Relaxed point defects in Er4Zr3O12 (P-1)

Each is one defect in a periodic cell, named by the atoms that it adds and removes. Nearby atoms may have rearranged, and its site needn't be the most stable one. Unless it was free, the lattice is the bulk crystal's, which may come from another functional.

Te in place of one Zr atom (Er16O48TeZr11, charge -2), loosely relaxed in r2SCAN:
76
Lattice="7.3194 -6.2343 0.0047 7.2576 1.2885 -6.2786 10.5214 4.9459 6.2742" pbc="T T T"
Zr 14.601 -4.917 -6.226
Er 11.639 -3.224 -5.401
O 10.092 -1.557 -5.172
Te 14.914 -2.173 -4.317
O 7.541 0.335 -4.327
Zr 8.296 -1.626 -4.162
Er 11.543 -0.084 -3.846
O 11.275 -4.407 -3.582
O 12.364 -2.083 -3.567
O 10.421 1.851 -3.539
O 9.538 -0.616 -2.73
O 8.364 -3.028 -2.639
O 15.931 -0.664 -2.642
O 13.65 3.221 -2.641
Er 14.712 1.257 -2.487
Er 8.495 1.381 -2.505
Er 9.451 -4.91 -2.437
O 14.558 -3.123 -2.258
Zr 12.493 -3.378 -1.985
Zr 11.553 2.863 -2.022
O 5.852 0.853 -1.946
O 12.295 0.894 -1.895
O 18.554 0.927 -1.92
O 10.641 -3.426 -1.119
O 9.732 2.846 -1.116
O 15.968 2.825 -1.094
Er 9.148 -1.64 -0.864
O 6.911 -1.76 -0.812
Er 15.369 -1.686 -0.81
Er 14.417 4.53 -0.829
O 13.059 -1.787 -0.686
O 19.486 -1.842 -0.713
O 1.98 0.484 -0.374
O 20.793 0.493 -0.368
O 8.246 0.554 -0.435
O 14.526 0.493 -0.338
Zr 6.273 0.02 0.019
Zr 12.547 0.017 0.023
Zr 18.816 -0.007 -0.004
O 6.549 -4.238 0.236
O 4.295 -0.532 0.346
O 16.862 -0.496 0.415
O 23.155 -0.494 0.426
O 10.566 -0.433 0.402
O 5.59 1.983 0.582
O 11.898 1.925 0.662
O 18.213 1.872 0.703
Er 9.651 1.702 0.829
Er 10.716 -4.556 0.858
Er 15.958 1.697 0.881
O 9.321 -2.755 1.053
O 15.398 -2.844 1.137
O 14.361 3.379 1.12
O 19.106 -0.93 1.918
O 12.828 -0.93 1.975
O 6.404 -0.501 1.965
Zr 13.574 -2.925 2.086
Zr 12.528 3.338 2.055
Er 10.433 -1.332 2.467
Er 16.671 -1.344 2.463
Er 15.608 4.862 2.482
O 11.515 -3.248 2.704
O 9.332 0.608 2.726
O 10.432 3.002 2.661
O 16.718 2.974 2.681
O 15.602 0.593 2.753
O 14.796 -1.899 3.584
O 12.59 1.91 3.581
O 13.705 4.298 3.557
Er 13.717 0.053 3.851
Zr 10.51 1.612 4.221
O 17.61 -0.436 4.285
Zr 16.8 1.553 4.336
O 14.894 1.561 5.131
Er 13.384 3.239 5.44
O 11.109 3.134 5.522

Te in place of one Zr atom (Er16O48TeZr11, charge -4), loosely relaxed in r2SCAN:
76
Lattice="7.3194 -6.2343 0.0047 7.2576 1.2885 -6.2786 10.5214 4.9459 6.2742" pbc="T T T"
Zr 14.504 -4.851 -6.25
Er 11.567 -3.177 -5.39
O 10.042 -1.525 -5.19
O 7.529 0.425 -4.36
Zr 8.227 -1.614 -4.198
Te 15.214 -2.024 -3.838
Er 11.498 -0.027 -3.82
O 11.276 -4.381 -3.59
O 10.436 1.9 -3.542
O 12.212 -2.001 -3.354
O 8.313 -3.015 -2.67
O 9.457 -0.591 -2.749
O 13.528 3.344 -2.726
Er 9.403 -4.892 -2.494
Er 8.497 1.393 -2.489
Er 14.508 1.467 -2.538
Zr 11.417 3.198 -2.137
O 14.491 -3.183 -1.996
O 5.814 0.805 -1.978
O 18.649 1.147 -1.959
Zr 12.465 -3.402 -1.916
O 12.276 1.013 -1.871
O 17.68 -1.137 -1.74
O 10.584 -3.421 -1.124
O 9.763 2.646 -1.055
O 15.902 2.873 -1.145
Er 9.09 -1.651 -0.868
Er 14.397 4.553 -0.872
O 6.852 -1.789 -0.84
Er 15.668 -1.72 -0.839
O 14.605 0.414 -0.581
O 1.895 0.536 -0.384
O 8.197 0.495 -0.402
O 20.728 0.459 -0.402
O 12.291 4.139 -0.393
O 13.107 -1.905 -0.299
Zr 18.701 -0.118 -0.171
Zr 12.559 0.049 -0.074
Zr 6.213 -0.016 -0.023
O 6.317 -4.327 0.064
O 4.221 -0.518 0.338
O 10.597 -0.437 0.283
O 23.104 -0.552 0.405
O 5.548 1.917 0.456
O 16.784 -0.417 0.579
O 18.178 1.855 0.644
Er 10.659 -4.535 0.822
Er 9.669 1.592 0.845
O 11.948 1.729 0.904
Er 15.962 1.699 0.868
O 15.463 -2.852 1.061
O 9.338 -2.606 1.069
O 14.395 3.347 1.126
Zr 13.545 -2.764 1.765
O 19.062 -0.895 1.881
O 6.334 -0.504 1.943
Zr 12.527 3.399 1.94
O 12.77 -0.813 1.997
O 11.578 -3.213 2.394
Er 10.567 -1.308 2.483
Er 16.631 -1.343 2.5
Er 15.574 4.861 2.452
O 10.358 2.975 2.613
O 16.71 3.012 2.615
O 9.253 0.462 2.75
O 15.574 0.64 2.779
O 14.72 -1.856 3.499
O 13.67 4.356 3.52
O 12.566 2.045 3.585
Er 13.653 0.136 3.849
O 17.631 -0.469 4.23
Zr 10.494 1.681 4.207
Zr 16.742 1.503 4.386
O 14.795 1.637 5.114
Er 13.307 3.284 5.406
O 11.034 3.167 5.526

Te in place of one Zr atom (Er16O48TeZr11, charge -3, atomic moments summing to 0.7 μB), loosely relaxed in r2SCAN:
76
Lattice="7.3194 -6.2343 0.0047 7.2576 1.2885 -6.2786 10.5214 4.9459 6.2742" pbc="T T T"
Er 11.57 -3.216 -5.419
O 10.076 -1.525 -5.158
O 7.544 0.413 -4.366
Zr 8.233 -1.636 -4.204
Te 14.975 -1.843 -3.911
Er 11.441 -0.025 -3.809
O 10.294 1.95 -3.563
O 11.324 -4.337 -3.543
O 12.388 -1.956 -3.368
O 8.316 -3.022 -2.661
O 9.475 -0.62 -2.72
O 13.517 3.342 -2.728
Er 9.414 -4.888 -2.502
Er 14.518 1.476 -2.53
Er 8.438 1.315 -2.422
O 14.567 -3.143 -2.116
Zr 11.375 3.184 -2.14
O 5.92 0.829 -1.992
O 18.647 1.119 -1.965
Zr 12.518 -3.404 -1.888
O 12.227 1.021 -1.888
O 17.576 -1.174 -1.81
O 10.618 -3.384 -1.109
O 9.734 2.621 -1.051
O 15.906 2.881 -1.144
Er 14.384 4.555 -0.868
O 6.854 -1.801 -0.817
Er 9.103 -1.676 -0.845
Er 15.598 -1.708 -0.802
O 14.588 0.457 -0.561
O 8.206 0.46 -0.356
O 20.718 0.45 -0.409
O 1.891 0.556 -0.392
O 12.254 4.158 -0.435
O 13.192 -1.888 -0.35
Zr 18.676 -0.134 -0.2
Zr 12.554 0.054 -0.081
Zr 7.252 -6.167 0.007
Zr 6.217 -0.029 -0.009
O 6.329 -4.339 0.06
O 10.607 -0.47 0.297
O 4.212 -0.492 0.35
O 23.093 -0.536 0.415
O 5.571 1.931 0.409
O 16.78 -0.418 0.566
O 18.184 1.849 0.645
Er 10.69 -4.555 0.797
Er 9.679 1.599 0.858
O 11.956 1.734 0.899
Er 15.955 1.708 0.872
O 15.467 -2.861 1.073
O 14.389 3.367 1.124
O 9.293 -2.638 1.151
Zr 13.558 -2.775 1.807
O 19.075 -0.899 1.878
O 6.32 -0.513 1.948
O 12.782 -0.829 1.985
Zr 12.531 3.397 1.961
O 11.583 -3.228 2.372
Er 10.582 -1.304 2.485
Er 16.642 -1.346 2.495
Er 15.591 4.872 2.457
O 10.368 2.972 2.622
O 16.713 3.016 2.623
O 9.257 0.463 2.756
O 15.581 0.636 2.779
O 14.724 -1.863 3.498
O 13.692 4.364 3.536
O 12.572 2.04 3.595
Er 13.66 0.132 3.842
O 17.636 -0.479 4.226
Zr 10.494 1.672 4.207
Zr 16.747 1.495 4.381
O 14.799 1.625 5.119
Er 13.317 3.274 5.412
O 11.05 3.15 5.533

Te in place of one Zr atom (Er16O48TeZr11, charge +1, atomic moments summing to 0.9 μB), relaxed in r2SCAN:
76
Lattice="7.3194 -6.2343 0.0047 7.2576 1.2885 -6.2786 10.5214 4.9459 6.2742" pbc="T T T"
O 13.962 -3.114 -5.589
Er 11.672 -3.218 -5.434
O 10.126 -1.545 -5.163
O 7.532 0.388 -4.373
Zr 8.307 -1.626 -4.212
Zr 14.595 -1.582 -4.209
Er 11.387 -0.048 -3.836
O 11.359 -4.339 -3.583
O 12.49 -1.938 -3.633
O 10.311 1.898 -3.567
O 8.368 -3.031 -2.675
O 14.658 -3.005 -2.676
O 9.488 -0.614 -2.729
O 15.775 -0.607 -2.728
O 13.611 3.233 -2.665
Er 9.502 -4.884 -2.466
Er 14.697 1.345 -2.444
Er 8.439 1.354 -2.438
Zr 12.566 -3.334 -2.069
Zr 11.509 2.892 -2.065
O 6.003 0.918 -1.947
O 12.271 0.917 -1.943
O 18.554 0.914 -1.943
O 10.732 -3.42 -1.129
O 9.683 2.828 -1.125
O 15.961 2.838 -1.12
Er 14.378 4.516 -0.87
Er 9.167 -1.699 -0.843
Er 15.437 -1.698 -0.845
O 6.907 -1.878 -0.685
O 13.179 -1.866 -0.712
O 19.447 -1.861 -0.71
O 1.943 0.499 -0.36
O 8.25 0.499 -0.382
O 14.525 0.506 -0.379
O 20.811 0.49 -0.369
Te 7.328 -6.224 0
Zr 6.283 0.01 0.002
Zr 12.556 0.002 -0.002
Zr 18.828 -0.003 -0.005
O 23.188 -0.49 0.331
O 4.302 -0.487 0.366
O 10.586 -0.501 0.375
O 16.862 -0.494 0.378
O 5.663 1.865 0.709
O 11.937 1.868 0.712
O 18.203 1.887 0.68
Er 9.676 1.702 0.84
Er 15.943 1.702 0.842
Er 10.734 -4.511 0.863
O 9.149 -2.836 1.116
O 15.429 -2.824 1.12
O 14.384 3.43 1.122
O 6.559 -0.907 1.94
O 12.836 -0.912 1.939
O 19.106 -0.912 1.947
Zr 13.6 -2.886 2.059
Zr 12.549 3.341 2.064
Er 16.669 -1.354 2.433
Er 10.415 -1.339 2.44
Er 15.624 4.892 2.453
O 11.5 -3.227 2.663
O 9.337 0.613 2.724
O 15.627 0.613 2.729
O 10.453 3.009 2.666
O 16.737 3.026 2.679
O 14.795 -1.893 3.56
O 12.618 1.947 3.632
O 13.76 4.343 3.571
Er 13.72 0.054 3.832
Zr 10.513 1.592 4.202
Zr 16.801 1.627 4.219
O 17.561 -0.408 4.392
O 14.978 1.553 5.157
Er 13.432 3.233 5.429
O 11.133 3.142 5.569

Te in place of one Zr atom (Er16O48TeZr11, charge -1, atomic moments summing to 0.7 μB), loosely relaxed in r2SCAN:
76
Lattice="7.3194 -6.2343 0.0047 7.2576 1.2885 -6.2786 10.5214 4.9459 6.2742" pbc="T T T"
Er 11.67 -3.23 -5.415
O 10.114 -1.547 -5.165
O 7.558 0.381 -4.353
Te 14.818 -1.889 -4.255
Zr 8.296 -1.615 -4.18
Er 11.491 -0.065 -3.855
O 11.323 -4.377 -3.566
O 12.444 -2.029 -3.587
O 10.352 1.88 -3.561
O 8.378 -3.028 -2.654
O 15.831 -0.681 -2.745
O 9.533 -0.619 -2.73
O 13.631 3.23 -2.665
Er 8.468 1.336 -2.452
Er 14.699 1.313 -2.483
Er 9.469 -4.905 -2.443
O 14.607 -3.089 -2.39
Zr 11.527 2.884 -2.056
Zr 12.531 -3.377 -2.002
O 5.942 0.878 -1.962
O 12.27 0.915 -1.911
O 18.546 0.907 -1.937
O 10.678 -3.415 -1.125
O 9.718 2.84 -1.116
O 15.966 2.831 -1.113
Er 9.167 -1.667 -0.874
O 6.921 -1.781 -0.792
Er 15.397 -1.695 -0.816
Er 14.402 4.528 -0.842
O 13.126 -1.81 -0.692
O 19.467 -1.846 -0.731
O 1.958 0.508 -0.36
O 8.262 0.527 -0.401
O 14.54 0.498 -0.375
O 20.802 0.499 -0.381
Zr 6.285 0.014 0.02
Zr 12.561 0.02 -0.003
Zr 18.832 -0.002 -0.002
O 6.583 -4.281 0.291
O 4.295 -0.507 0.338
O 10.589 -0.462 0.381
O 16.867 -0.494 0.385
O 23.141 -0.512 0.406
O 5.617 1.968 0.574
O 11.923 1.897 0.689
O 18.215 1.882 0.687
Er 10.744 -4.562 0.834
Er 9.672 1.704 0.834
Er 15.962 1.706 0.872
O 9.29 -2.784 1.066
O 15.413 -2.841 1.118
O 14.369 3.383 1.116
O 19.121 -0.928 1.913
O 12.83 -0.923 1.956
O 6.414 -0.549 1.965
Zr 13.586 -2.91 2.061
Zr 12.545 3.335 2.061
Er 10.465 -1.323 2.434
Er 16.679 -1.347 2.44
Er 15.626 4.871 2.468
O 11.515 -3.242 2.667
O 9.337 0.592 2.716
O 15.62 0.598 2.743
O 10.441 2.996 2.654
O 16.736 2.989 2.679
O 14.8 -1.902 3.563
O 12.605 1.912 3.591
O 13.727 4.312 3.562
Er 13.732 0.054 3.837
Zr 10.517 1.593 4.209
O 17.611 -0.446 4.27
Zr 16.816 1.549 4.327
O 14.92 1.559 5.133
Er 13.397 3.234 5.434
O 11.127 3.108 5.508
Zr 10.518 4.927 6.243

Te in place of one Zr atom (Er16O48TeZr11, charge +2), loosely relaxed in HSE06:
76
Lattice="7.3194 -6.2343 0.0047 7.2576 1.2885 -6.2786 10.5214 4.9459 6.2742" pbc="T T T"
Er 11.66 -3.236 -5.452
O 13.976 -2.912 -5.461
O 10.151 -1.543 -5.139
O 7.56 0.376 -4.348
Zr 8.284 -1.622 -4.241
Te 14.557 -1.66 -4.125
Er 11.339 -0.067 -3.817
O 11.375 -4.252 -3.515
O 12.654 -1.867 -3.533
O 10.325 1.869 -3.543
O 14.711 -3.041 -2.801
O 15.607 -0.687 -2.766
O 8.362 -3.017 -2.706
O 9.496 -0.629 -2.711
O 13.588 3.218 -2.692
Er 9.451 -4.891 -2.443
Er 8.472 1.308 -2.448
Er 14.692 1.381 -2.41
Zr 11.509 2.901 -2.063
Zr 12.513 -3.374 -1.956
O 12.303 0.919 -1.961
O 18.524 0.904 -1.947
O 6.01 0.956 -1.942
O 10.702 -3.391 -1.06
O 9.68 2.822 -1.118
O 15.941 2.839 -1.136
O 6.858 -1.774 -0.897
Er 9.11 -1.694 -0.863
Er 15.464 -1.708 -0.765
Er 14.384 4.564 -0.849
O 13.227 -1.882 -0.716
O 19.446 -1.848 -0.737
O 1.971 0.505 -0.372
O 8.244 0.488 -0.368
O 14.521 0.493 -0.39
O 20.784 0.511 -0.374
Zr 6.276 -0.004 -0.086
Zr 0.035 -0.029 -0.001
Zr 12.551 -0.002 -0.011
Zr 18.824 -0.003 0.005
O 10.588 -0.556 0.368
O 4.325 -0.488 0.421
O 16.861 -0.501 0.389
O 23.147 -0.41 0.395
O 11.929 1.838 0.715
O 5.65 1.863 0.661
O 18.2 1.883 0.655
Er 15.934 1.717 0.83
Er 10.736 -4.603 0.869
Er 9.664 1.697 0.86
O 15.414 -2.841 1.136
O 14.358 3.444 1.11
O 8.957 -2.842 1.201
O 6.658 -1.143 1.81
O 12.804 -0.934 1.926
O 19.1 -0.93 1.943
Zr 13.583 -2.897 2.057
Zr 12.55 3.333 2.073
Er 10.45 -1.318 2.438
Er 15.616 4.911 2.426
Er 16.669 -1.349 2.469
O 11.464 -3.246 2.639
O 16.72 3.026 2.587
O 9.324 0.572 2.734
O 15.595 0.613 2.697
O 10.447 2.992 2.671
O 14.766 -1.896 3.548
O 12.612 1.946 3.637
O 13.751 4.356 3.56
Er 13.718 0.057 3.826
Zr 16.77 1.63 4.145
Zr 10.519 1.598 4.218
O 17.541 -0.335 4.396
O 14.984 1.54 5.153
Er 13.424 3.246 5.425
O 11.136 3.115 5.575

Te in place of one Zr atom (Er16O48TeZr11, charge +1, atomic moments summing to 0.9 μB), loosely relaxed in HSE06:
76
Lattice="7.3194 -6.2343 0.0047 7.2576 1.2885 -6.2786 10.5214 4.9459 6.2742" pbc="T T T"
O 13.989 -3.071 -5.478
Er 11.682 -3.247 -5.434
O 10.149 -1.54 -5.151
O 7.568 0.359 -4.357
Te 14.582 -1.661 -4.18
Zr 8.309 -1.618 -4.228
Er 11.39 -0.045 -3.837
O 12.541 -1.921 -3.571
O 10.328 1.883 -3.562
O 11.366 -4.306 -3.534
O 14.716 -3.015 -2.784
O 15.712 -0.645 -2.766
O 8.369 -3.013 -2.68
O 9.508 -0.623 -2.718
O 13.6 3.227 -2.689
Er 8.466 1.31 -2.458
Er 9.462 -4.895 -2.448
Er 14.702 1.37 -2.443
Zr 11.51 2.902 -2.072
Zr 12.525 -3.365 -1.991
O 6.028 0.96 -1.959
O 12.269 0.932 -1.929
O 18.541 0.911 -1.943
O 10.709 -3.395 -1.098
O 9.685 2.828 -1.13
O 15.966 2.841 -1.135
Er 9.135 -1.693 -0.864
Er 14.392 4.548 -0.854
O 13.225 -1.854 -0.754
O 6.877 -1.815 -0.791
Er 15.463 -1.693 -0.808
O 19.451 -1.858 -0.727
O 1.968 0.497 -0.389
O 8.256 0.491 -0.384
O 14.525 0.501 -0.391
O 20.795 0.502 -0.378
Zr 6.284 0.01 -0.025
Zr 12.557 0.001 -0.018
Zr 18.834 -0.004 0.002
O 4.315 -0.483 0.374
O 10.595 -0.548 0.373
O 16.867 -0.5 0.377
O 23.146 -0.466 0.382
O 5.637 1.908 0.62
O 11.931 1.837 0.727
O 18.213 1.861 0.695
Er 10.729 -4.581 0.845
Er 9.672 1.699 0.844
Er 15.945 1.714 0.831
O 15.418 -2.835 1.118
O 14.368 3.423 1.107
O 9.074 -2.884 1.165
O 12.827 -0.937 1.923
O 19.109 -0.928 1.935
O 6.544 -0.837 1.919
Zr 13.592 -2.898 2.055
Zr 12.557 3.331 2.063
Er 10.447 -1.327 2.441
Er 15.629 4.903 2.433
Er 16.673 -1.344 2.451
O 11.491 -3.24 2.641
O 16.731 3.021 2.622
O 9.346 0.592 2.72
O 15.608 0.615 2.703
O 10.456 3.006 2.663
O 14.783 -1.897 3.547
O 12.626 1.936 3.618
O 13.752 4.342 3.551
Er 13.731 0.052 3.826
Zr 10.532 1.602 4.201
Zr 16.79 1.628 4.17
O 17.548 -0.35 4.368
O 14.994 1.531 5.158
Er 13.428 3.24 5.421
O 11.157 3.086 5.565
Zr 10.549 4.908 6.262

Te in place of one Zr atom (Er16O48TeZr11), loosely relaxed in HSE06:
76
Lattice="7.3194 -6.2343 0.0047 7.2576 1.2885 -6.2786 10.5214 4.9459 6.2742" pbc="T T T"
O 14.001 -3.165 -5.46
Er 11.679 -3.251 -5.401
O 10.128 -1.54 -5.172
O 7.571 0.338 -4.371
Te 14.634 -1.707 -4.264
Zr 8.32 -1.619 -4.221
Er 11.448 -0.028 -3.848
O 11.322 -4.371 -3.554
O 12.376 -1.986 -3.556
O 10.332 1.882 -3.569
O 14.746 -2.996 -2.82
O 8.364 -3.016 -2.666
O 9.501 -0.624 -2.718
O 15.819 -0.588 -2.726
O 13.61 3.258 -2.643
Er 8.449 1.308 -2.466
Er 14.716 1.364 -2.465
Er 9.455 -4.91 -2.45
Zr 11.512 2.896 -2.071
Zr 12.507 -3.346 -2.016
O 6.044 0.985 -1.992
O 12.229 0.931 -1.89
O 18.561 0.914 -1.937
O 10.688 -3.406 -1.127
O 9.684 2.833 -1.136
O 15.984 2.846 -1.131
Er 9.143 -1.692 -0.865
O 13.231 -1.821 -0.801
Er 15.466 -1.67 -0.845
Er 14.385 4.537 -0.847
O 19.438 -1.866 -0.702
O 6.889 -1.84 -0.722
O 1.959 0.477 -0.398
O 8.27 0.491 -0.393
O 14.519 0.516 -0.374
O 20.793 0.491 -0.372
Zr 6.287 0.043 0.037
Zr 12.561 -0.006 -0.015
Zr 18.832 -0.005 0.008
O 4.307 -0.491 0.319
O 10.598 -0.564 0.388
O 16.861 -0.493 0.381
O 23.141 -0.5 0.38
O 5.617 1.987 0.559
O 11.925 1.83 0.742
O 18.212 1.847 0.717
Er 10.738 -4.587 0.827
Er 9.674 1.699 0.834
Er 15.947 1.713 0.832
O 15.425 -2.831 1.118
O 14.367 3.405 1.106
O 9.149 -2.964 1.161
O 12.854 -0.951 1.926
O 19.1 -0.929 1.935
O 6.392 -0.456 1.974
Zr 13.6 -2.911 2.063
Zr 12.553 3.33 2.056
Er 16.671 -1.339 2.448
Er 15.633 4.904 2.444
Er 10.449 -1.341 2.463
O 16.728 3.014 2.646
O 11.515 -3.247 2.651
O 9.364 0.61 2.709
O 15.606 0.619 2.708
O 10.458 3.016 2.665
O 13.743 4.319 3.544
O 14.803 -1.892 3.561
O 12.632 1.923 3.599
Er 13.738 0.045 3.836
Zr 10.537 1.599 4.19
Zr 16.796 1.63 4.187
O 17.54 -0.356 4.365
O 14.997 1.516 5.168
Er 13.423 3.228 5.418
O 11.163 3.061 5.548
Zr 10.535 4.878 6.246

Te in place of one Zr atom (Er16O48TeZr11, charge -1, atomic moments summing to 0.7 μB), loosely relaxed in HSE06:
76
Lattice="7.3194 -6.2343 0.0047 7.2576 1.2885 -6.2786 10.5214 4.9459 6.2742" pbc="T T T"
Er 11.677 -3.233 -5.415
O 10.111 -1.543 -5.163
O 7.563 0.372 -4.362
Te 14.825 -1.884 -4.247
Zr 8.301 -1.621 -4.173
Er 11.489 -0.06 -3.853
O 11.33 -4.379 -3.564
O 12.442 -2.027 -3.591
O 10.355 1.883 -3.561
O 15.817 -0.687 -2.757
O 9.524 -0.62 -2.73
O 13.624 3.23 -2.663
O 8.375 -3.028 -2.646
Er 8.469 1.336 -2.453
Er 14.699 1.32 -2.487
Er 9.474 -4.904 -2.442
O 14.604 -3.086 -2.395
Zr 11.524 2.889 -2.066
Zr 12.526 -3.367 -2.014
O 5.939 0.891 -1.958
O 12.266 0.925 -1.903
O 18.541 0.916 -1.93
O 10.685 -3.419 -1.124
O 9.724 2.832 -1.118
O 15.973 2.827 -1.115
Er 9.165 -1.666 -0.874
O 6.918 -1.776 -0.795
Er 15.393 -1.698 -0.815
Er 14.398 4.528 -0.843
O 13.119 -1.802 -0.709
O 19.461 -1.839 -0.745
O 1.952 0.505 -0.361
O 8.259 0.524 -0.403
O 14.536 0.492 -0.381
O 20.797 0.497 -0.379
Zr 6.283 0.017 0.02
Zr 12.56 0.017 -0.006
Zr 18.832 -0.003 -0.001
O 6.597 -4.293 0.317
O 4.3 -0.503 0.34
O 10.591 -0.461 0.382
O 16.87 -0.495 0.385
O 23.146 -0.517 0.406
O 5.62 1.965 0.59
O 11.927 1.885 0.703
O 18.22 1.87 0.706
Er 10.744 -4.566 0.83
Er 9.674 1.701 0.832
Er 15.964 1.703 0.869
O 9.279 -2.781 1.069
O 15.405 -2.836 1.119
O 14.363 3.387 1.119
O 12.832 -0.929 1.95
O 19.125 -0.939 1.907
O 6.415 -0.548 1.959
Zr 13.586 -2.91 2.07
Zr 12.546 3.327 2.069
Er 10.466 -1.322 2.434
Er 16.674 -1.347 2.44
Er 15.625 4.87 2.47
O 10.443 2.997 2.649
O 11.516 -3.24 2.659
O 9.344 0.59 2.716
O 15.63 0.601 2.747
O 16.742 2.989 2.678
O 14.794 -1.903 3.563
O 12.604 1.91 3.599
O 13.72 4.311 3.56
Er 13.739 0.052 3.841
Zr 10.515 1.599 4.2
O 17.608 -0.435 4.273
Zr 16.817 1.557 4.324
O 14.931 1.555 5.137
Er 13.401 3.235 5.437
O 11.128 3.111 5.497
Zr 10.516 4.925 6.237

Te in place of one Zr atom (Er16O48TeZr11, charge -2), loosely relaxed in HSE06:
76
Lattice="7.3194 -6.2343 0.0047 7.2576 1.2885 -6.2786 10.5214 4.9459 6.2742" pbc="T T T"
Zr 7.278 1.298 -6.248
Er 11.641 -3.227 -5.394
O 10.088 -1.552 -5.17
Te 14.937 -2.17 -4.316
O 7.543 0.331 -4.339
Zr 8.298 -1.628 -4.155
Er 11.541 -0.075 -3.845
O 11.28 -4.412 -3.58
O 12.344 -2.082 -3.569
O 10.425 1.855 -3.539
O 15.928 -0.664 -2.653
O 9.524 -0.613 -2.732
O 8.364 -3.027 -2.63
O 13.642 3.223 -2.643
Er 14.713 1.261 -2.493
Er 8.492 1.386 -2.508
Er 9.456 -4.911 -2.438
O 14.551 -3.121 -2.257
Zr 12.493 -3.367 -1.998
Zr 11.547 2.87 -2.039
O 5.851 0.863 -1.945
O 12.291 0.906 -1.89
O 18.551 0.934 -1.912
O 10.648 -3.433 -1.119
O 9.737 2.834 -1.121
O 15.976 2.821 -1.096
Er 9.148 -1.634 -0.868
O 6.906 -1.761 -0.808
Er 15.368 -1.686 -0.816
Er 14.408 4.527 -0.83
O 13.053 -1.781 -0.694
O 19.475 -1.837 -0.728
O 1.973 0.479 -0.374
O 8.242 0.55 -0.433
O 20.789 0.492 -0.366
O 14.524 0.488 -0.345
Zr 6.27 0.027 0.02
Zr 12.547 0.016 0.019
Zr 18.817 -0.008 0.001
O 6.573 -4.253 0.272
O 4.296 -0.525 0.346
O 16.864 -0.494 0.415
O 23.157 -0.497 0.42
O 10.568 -0.43 0.4
O 5.589 1.979 0.599
O 11.905 1.914 0.682
O 18.218 1.859 0.726
Er 9.655 1.701 0.825
Er 10.713 -4.559 0.856
Er 15.962 1.695 0.881
O 9.312 -2.748 1.045
O 15.392 -2.838 1.137
O 14.357 3.385 1.124
O 19.109 -0.942 1.915
O 12.83 -0.933 1.97
O 6.401 -0.498 1.961
Zr 13.573 -2.923 2.087
Zr 12.531 3.332 2.065
Er 10.434 -1.331 2.469
Er 16.666 -1.343 2.46
Er 15.608 4.864 2.482
O 11.516 -3.245 2.691
O 9.338 0.607 2.724
O 10.434 3.002 2.655
O 16.724 2.974 2.683
O 15.612 0.597 2.762
O 14.789 -1.9 3.582
O 12.591 1.909 3.592
O 13.703 4.296 3.56
Er 13.721 0.051 3.856
Zr 10.509 1.611 4.209
O 17.604 -0.428 4.293
Zr 16.805 1.56 4.334
O 14.911 1.553 5.142
Er 13.387 3.239 5.444
O 11.111 3.131 5.507

Te in place of one Zr atom (Er16O48TeZr11, charge -3, atomic moments summing to 0.7 μB), relaxed in HSE06:
76
Lattice="7.3194 -6.2343 0.0047 7.2576 1.2885 -6.2786 10.5214 4.9459 6.2742" pbc="T T T"
Er 11.569 -3.226 -5.423
O 10.07 -1.526 -5.159
O 7.547 0.404 -4.379
Zr 8.233 -1.643 -4.196
Te 14.981 -1.837 -3.917
Er 11.445 -0.019 -3.808
O 10.305 1.958 -3.554
O 11.326 -4.344 -3.545
O 12.368 -1.96 -3.371
O 9.464 -0.619 -2.722
O 13.513 3.345 -2.724
O 8.314 -3.023 -2.649
Er 9.415 -4.894 -2.501
Er 14.517 1.479 -2.525
Er 8.439 1.318 -2.427
O 14.57 -3.127 -2.136
Zr 11.373 3.191 -2.134
O 5.919 0.844 -1.992
O 18.648 1.124 -1.958
Zr 12.517 -3.387 -1.898
O 12.233 1.03 -1.876
O 17.576 -1.168 -1.808
O 10.623 -3.393 -1.108
O 9.732 2.625 -1.053
O 15.913 2.879 -1.147
Er 14.382 4.553 -0.868
O 6.847 -1.798 -0.817
Er 9.103 -1.671 -0.843
Er 15.596 -1.698 -0.804
O 14.582 0.458 -0.556
O 13.182 -1.883 -0.361
O 20.713 0.441 -0.415
O 8.206 0.459 -0.361
O 1.886 0.552 -0.389
O 12.255 4.166 -0.447
Zr 18.678 -0.137 -0.198
Zr 12.555 0.052 -0.077
Zr 6.218 -0.018 -0.01
O 6.33 -4.354 0.06
O 4.219 -0.489 0.348
O 10.61 -0.463 0.301
O 23.097 -0.547 0.412
O 5.577 1.936 0.419
O 16.785 -0.414 0.568
O 18.187 1.838 0.66
Er 10.698 -4.559 0.797
Er 9.679 1.599 0.853
O 11.959 1.731 0.902
Er 15.962 1.709 0.874
O 15.456 -2.848 1.072
O 14.382 3.367 1.127
O 9.284 -2.629 1.162
Zr 13.557 -2.781 1.821
O 19.077 -0.917 1.872
O 6.321 -0.504 1.946
O 12.782 -0.841 1.985
Zr 12.533 3.385 1.97
O 11.584 -3.227 2.377
Er 10.585 -1.303 2.494
Er 16.639 -1.344 2.494
Er 15.591 4.872 2.458
O 10.368 2.97 2.614
O 16.719 3.013 2.625
O 9.26 0.465 2.754
O 15.588 0.638 2.787
O 14.724 -1.864 3.496
O 13.687 4.358 3.533
O 12.571 2.037 3.6
Er 13.66 0.126 3.843
O 17.632 -0.472 4.222
Zr 10.493 1.672 4.197
Zr 16.748 1.497 4.383
O 14.805 1.615 5.119
Er 13.318 3.271 5.413
O 11.052 3.147 5.513
Zr 17.769 -1.232 6.266
